Relaxed surfaces of GaY5Te4 (R-3m)

Miller indices refer to the conventional cell with roughly a = 4.2 Å, c = 55.1 Å. A slab's termination, or an adsorbate's site, needn't be the most stable one. Unless it was free, the lattice is the bulk crystal's, which may come from another functional.

A (01-12) slab (2 Ga, 8 Te and 10 Y atoms), relaxed in RPBE with the first 8 atoms held:
20
Lattice="4.2498 0 0 0 19.2277 0 0 0 22.8642" pbc="T T F"
Y 2.125 12.517 10.101
Te 0 6.6 10.577
Y 2.125 16.456 10.608
Te 2.125 2.609 11.3
Te 0 14.27 11.564
Y 0 0.423 12.256
Te 2.125 10.279 12.287
Y 0 4.363 12.763
Te 0 3.112 7.608
Te 0 10.822 8.531
Y 2.125 0.98 8.719
Y 2.125 4.713 9.142
Ga 0 18.259 9.519
Y 2.125 8.842 9.679
Y 0 8.038 13.185
Ga 2.125 17.848 13.345
Y 0 12.166 13.722
Y 0 15.899 14.145
Te 2.125 6.057 14.333
Te 2.125 13.767 15.256

A (01-12) slab (2 Ga, 8 Te and 10 Y atoms), relaxed in RPBE with the first 11 atoms held:
20
Lattice="4.2498 0 0 0 19.2277 0 0 0 22.8642" pbc="T T F"
Te 0 3.112 6.358
Te 0 10.822 7.281
Y 2.125 0.98 7.469
Y 2.125 4.713 7.892
Ga 0 18.259 8.269
Y 2.125 8.842 8.429
Y 2.125 12.517 8.851
Te 0 6.6 9.327
Y 2.125 16.456 9.358
Te 2.125 2.609 10.05
Te 0 14.27 10.314
Y 0 0.183 10.874
Te 2.125 10.313 11.121
Y 0 4.525 11.443
Y 0 8.087 11.926
Ga 2.125 17.743 12.148
Y 0 12.186 12.512
Y 0 15.846 12.944
Te 2.125 6.119 13.087
Te 2.125 13.735 14.079

A (01-12) slab with N added as an adsorbate (4 Ga, 1 N, 16 Te and 20 Y atoms), relaxed in RPBE with the first 22 atoms held:
41
Lattice="8.4996 0 0 0 19.2277 0 0 0 22.8642" pbc="T T F"
Te 0 3.112 6.358
Te 4.25 3.112 6.358
Te 0 10.822 7.281
Te 4.25 10.822 7.281
Y 2.125 0.98 7.469
Y 6.375 0.98 7.469
Y 2.125 4.713 7.892
Y 6.375 4.713 7.892
Ga 0 18.259 8.269
Ga 4.25 18.259 8.269
Y 2.125 8.842 8.429
Y 6.375 8.842 8.429
Y 2.125 12.517 8.851
Y 6.375 12.517 8.851
Te 0 6.6 9.327
Te 4.25 6.6 9.327
Y 2.125 16.456 9.358
Y 6.375 16.456 9.358
Te 2.125 2.609 10.05
Te 6.375 2.609 10.05
Te 0 14.27 10.314
Te 4.25 14.27 10.314
Y 4.248 0.149 10.867
Y 0 0.229 10.871
Te 2.122 10.289 11.112
Te 6.377 10.289 11.111
Y 0 4.523 11.447
Y 4.25 4.518 11.443
Y 0 8.072 11.938
Y 4.25 8.07 11.935
Ga 2.08 17.743 12.271
Ga 6.419 17.742 12.266
N 8.496 17.79 12.315
Y -0.001 12.129 12.515
Y 4.25 12.15 12.49
Y 4.248 15.782 12.978
Te 2.126 6.104 13.093
Te 6.374 6.104 13.093
Y 0 15.75 13.072
Te 2.149 13.62 14.131
Te 6.351 13.623 14.13

A (01-12) slab with N added as an adsorbate (4 Ga, 1 N, 16 Te and 20 Y atoms), relaxed in RPBE with the first 22 atoms held:
41
Lattice="8.4996 0 0 0 19.2277 0 0 0 22.8642" pbc="T T F"
Te 0 3.112 6.358
Te 4.25 3.112 6.358
Te 0 10.822 7.281
Te 4.25 10.822 7.281
Y 2.125 0.98 7.469
Y 6.375 0.98 7.469
Y 2.125 4.713 7.892
Y 6.375 4.713 7.892
Ga 0 18.259 8.269
Ga 4.25 18.259 8.269
Y 2.125 8.842 8.429
Y 6.375 8.842 8.429
Y 2.125 12.517 8.851
Y 6.375 12.517 8.851
Te 0 6.6 9.327
Te 4.25 6.6 9.327
Y 2.125 16.456 9.358
Y 6.375 16.456 9.358
Te 2.125 2.609 10.05
Te 6.375 2.609 10.05
Te 0 14.27 10.314
Te 4.25 14.27 10.314
N 2.123 18.238 10.801
Y 0.133 19.175 10.925
Y 4.115 19.172 10.926
Te 2.123 10.257 11.11
Te 6.373 10.263 11.105
Y 4.258 4.506 11.431
Y 8.49 4.506 11.431
Y 4.253 8.042 11.944
Y 8.494 8.042 11.944
Ga 6.374 17.569 12.227
Y 4.249 12.095 12.468
Y 8.497 12.095 12.468
Ga 2.123 17.458 12.635
Te 2.124 6.08 13.093
Te 6.374 6.082 13.107
Y 4.366 15.62 13.078
Y 8.381 15.619 13.078
Te 2.123 13.584 14.096
Te 6.373 13.461 14.205

A (01-12) slab with N added as an adsorbate (4 Ga, 1 N, 16 Te and 20 Y atoms), relaxed in RPBE with the first 22 atoms held:
41
Lattice="8.4996 0 0 0 19.2277 0 0 0 22.8642" pbc="T T F"
Te 0 3.112 6.358
Te 4.25 3.112 6.358
Te 0 10.822 7.281
Te 4.25 10.822 7.281
Y 2.125 0.98 7.469
Y 6.375 0.98 7.469
Y 2.125 4.713 7.892
Y 6.375 4.713 7.892
Ga 0 18.259 8.269
Ga 4.25 18.259 8.269
Y 2.125 8.842 8.429
Y 6.375 8.842 8.429
Y 2.125 12.517 8.851
Y 6.375 12.517 8.851
Te 0 6.6 9.327
Te 4.25 6.6 9.327
Y 2.125 16.456 9.358
Y 6.375 16.456 9.358
Te 2.125 2.609 10.05
Te 6.375 2.609 10.05
Te 0 14.27 10.314
Te 4.25 14.27 10.314
Y 4.362 0.334 10.803
Y 8.387 0.334 10.803
Te 2.125 10.332 11.15
Te 6.375 10.328 11.128
Y 0.008 4.53 11.447
Y 4.242 4.53 11.447
N 2.125 16.564 11.702
Y 0.004 8.096 11.924
Y 4.246 8.096 11.924
Ga 6.375 17.859 12.046
Ga 2.125 18.476 12.383
Y 4.279 12.251 12.543
Y 8.471 12.251 12.543
Y 0.244 16.019 12.726
Y 4.007 16.019 12.726
Te 2.125 6.125 13.086
Te 6.375 6.126 13.077
Te 6.375 13.904 13.978
Te 2.125 13.747 14.139

A (01-12) slab (4 Ga, 16 Te and 20 Y atoms), relaxed in RPBE with the first 22 atoms held:
40
Lattice="8.4996 0 0 0 19.2277 0 0 0 22.8642" pbc="T T F"
Te 0 3.112 6.358
Te 4.25 3.112 6.358
Te 0 10.822 7.281
Te 4.25 10.822 7.281
Y 2.125 0.98 7.469
Y 6.375 0.98 7.469
Y 2.125 4.713 7.892
Y 6.375 4.713 7.892
Ga 0 18.259 8.269
Ga 4.25 18.259 8.269
Y 2.125 8.842 8.429
Y 6.375 8.842 8.429
Y 2.125 12.517 8.851
Y 6.375 12.517 8.851
Te 0 6.6 9.327
Te 4.25 6.6 9.327
Y 2.125 16.456 9.358
Y 6.375 16.456 9.358
Te 2.125 2.609 10.05
Te 6.375 2.609 10.05
Te 0 14.27 10.314
Te 4.25 14.27 10.314
Y 0.002 0.167 10.875
Y 4.247 0.163 10.877
Te 2.123 10.307 11.121
Te 6.373 10.303 11.122
Y -0.001 4.517 11.438
Y 4.249 4.518 11.438
Y -0.001 8.077 11.936
Y 4.248 8.077 11.936
Ga 2.123 17.723 12.128
Ga 6.374 17.738 12.138
Y 4.252 12.179 12.501
Y 8.494 12.179 12.501
Y 4.251 15.843 12.946
Y 8.496 15.843 12.947
Te 2.124 6.106 13.082
Te 6.374 6.105 13.083
Te 2.123 13.724 14.067
Te 6.373 13.729 14.075
